Relaxed structures from a DFT study of gaseous Ta(CH2Ph)Cl4; name: (benzyl)tetrachlorotantalum

They can include metastable forms and fragments. An ion may have rearranged or come apart. Learned potentials proposed many of the starting structures.

The neutral form of Ta(CH2Ph)Cl4 (7 C, 4 Cl, 7 H and 1 Ta atoms, singlet), relaxed in ωB97X-D3(BJ):
19
pbc="F F F"
Ta 1.526 -0.256 1.581
C 0.347 0.144 -1.416
C -0.399 1.241 -1.835
C -1.631 1.52 -1.24
C -2.135 0.668 -0.255
C -1.391 -0.428 0.168
C -0.119 -0.7 -0.383
C 0.768 -1.75 0.21
H 1.313 -0.063 -1.879
H -0.012 1.887 -2.627
H -2.208 2.393 -1.557
H -3.112 0.865 0.195
H -1.786 -1.085 0.945
H 0.222 -2.563 0.702
H 1.523 -2.135 -0.484
Cl -0.08 -0.994 3.092
Cl 3.12 -0.779 3.132
Cl 3.241 0.114 0.056
Cl 0.813 1.921 1.595

The cation of Ta(CH2Ph)Cl4 (7 C, 4 Cl, 7 H and 1 Ta atoms, charge +1, doublet), relaxed in ωB97X-D3(BJ):
19
pbc="F F F"
Ta 1.596 -0.191 1.681
C 0.352 0.163 -1.439
C -0.374 1.276 -1.816
C -1.604 1.555 -1.193
C -2.126 0.698 -0.207
C -1.414 -0.42 0.181
C -0.142 -0.719 -0.417
C 0.613 -1.853 -0.004
H 1.302 -0.067 -1.926
H 0.004 1.937 -2.599
H -2.17 2.442 -1.491
H -3.095 0.915 0.248
H -1.816 -1.095 0.939
H 0.135 -2.616 0.614
H 1.468 -2.173 -0.604
Cl 0.151 -1.381 2.972
Cl 3.061 -0.019 3.355
Cl 3.257 -0.336 0.137
Cl 0.803 1.882 1.569

The anion of Ta(CH2Ph)Cl4 (7 C, 4 Cl, 7 H and 1 Ta atoms, charge -1, doublet), relaxed in ωB97X-D3(BJ):
19
pbc="F F F"
Ta 1.602 -0.252 1.657
C 0.326 0.176 -1.418
C -0.459 1.225 -1.895
C -1.719 1.471 -1.342
C -2.188 0.649 -0.313
C -1.402 -0.399 0.164
C -0.126 -0.66 -0.376
C 0.776 -1.682 0.238
H 1.325 0.012 -1.828
H -0.074 1.869 -2.691
H -2.328 2.305 -1.703
H -3.168 0.837 0.136
H -1.758 -1.015 0.993
H 0.222 -2.5 0.72
H 1.523 -2.068 -0.47
Cl -0.079 -0.929 3.263
Cl 3.211 -1.262 3.035
Cl 3.374 0.23 0.079
Cl 0.939 1.994 1.751

The neutral form of Ta(CH2Ph)Cl3 (7 C, 3 Cl, 7 H and 1 Ta atoms, doublet), relaxed in ωB97X-D3(BJ):
18
pbc="F F F"
Ta -1.124 1.609 0.558
C -0.427 -1.265 -0.859
C 0.673 -1.24 -1.692
C 1.869 -0.607 -1.287
C 1.956 -0.04 -0.03
C 0.844 -0.075 0.843
C -0.37 -0.676 0.433
C -1.565 -0.397 1.249
H -1.363 -1.724 -1.19
H 0.613 -1.696 -2.684
H 2.725 -0.577 -1.965
H 2.885 0.426 0.306
H 0.968 0.251 1.879
H -2.495 -0.861 0.899
H -1.435 -0.493 2.337
Cl -0.733 2.034 -1.676
Cl -3.244 2.364 1.029
Cl 0.222 2.967 1.85

The cation of Ta(CH2Ph)Cl3 (7 C, 3 Cl, 7 H and 1 Ta atoms, charge +1, singlet), relaxed in ωB97X-D3(BJ):
18
pbc="F F F"
Ta -1.534 1.152 0.713
C -0.341 -0.884 -1.008
C 0.686 -0.547 -1.887
C 1.889 -0.028 -1.395
C 2.076 0.148 -0.02
C 1.058 -0.183 0.872
C -0.163 -0.734 0.394
C -1.314 -0.881 1.307
H -1.277 -1.306 -1.39
H 0.549 -0.686 -2.962
H 2.689 0.241 -2.09
H 3.019 0.55 0.358
H 1.208 -0.062 1.95
H -2.116 -1.548 0.964
H -1.07 -1.025 2.368
Cl -0.29 2.434 -0.685
Cl -3.574 1.154 -0.154
Cl -1.492 2.205 2.664

The anion of Ta(CH2Ph)Cl3 (7 C, 3 Cl, 7 H and 1 Ta atoms, charge -1, singlet), relaxed in ωB97X-D3(BJ):
18
pbc="F F F"
Ta -0.883 1.477 0.513
C -0.378 -1.366 -0.929
C 0.764 -1.264 -1.66
C 1.863 -0.449 -1.167
C 1.835 0.108 0.074
C 0.664 0.005 0.949
C -0.521 -0.624 0.306
C -1.699 -0.425 1.16
H -1.214 -1.984 -1.277
H 0.87 -1.791 -2.613
H 2.749 -0.32 -1.797
H 2.709 0.657 0.445
H 0.861 -0.155 2.024
H -2.679 -0.659 0.717
H -1.637 -0.707 2.224
Cl -1.245 1.799 -1.78
Cl -2.737 2.554 1.576
Cl 0.676 3.144 1.237
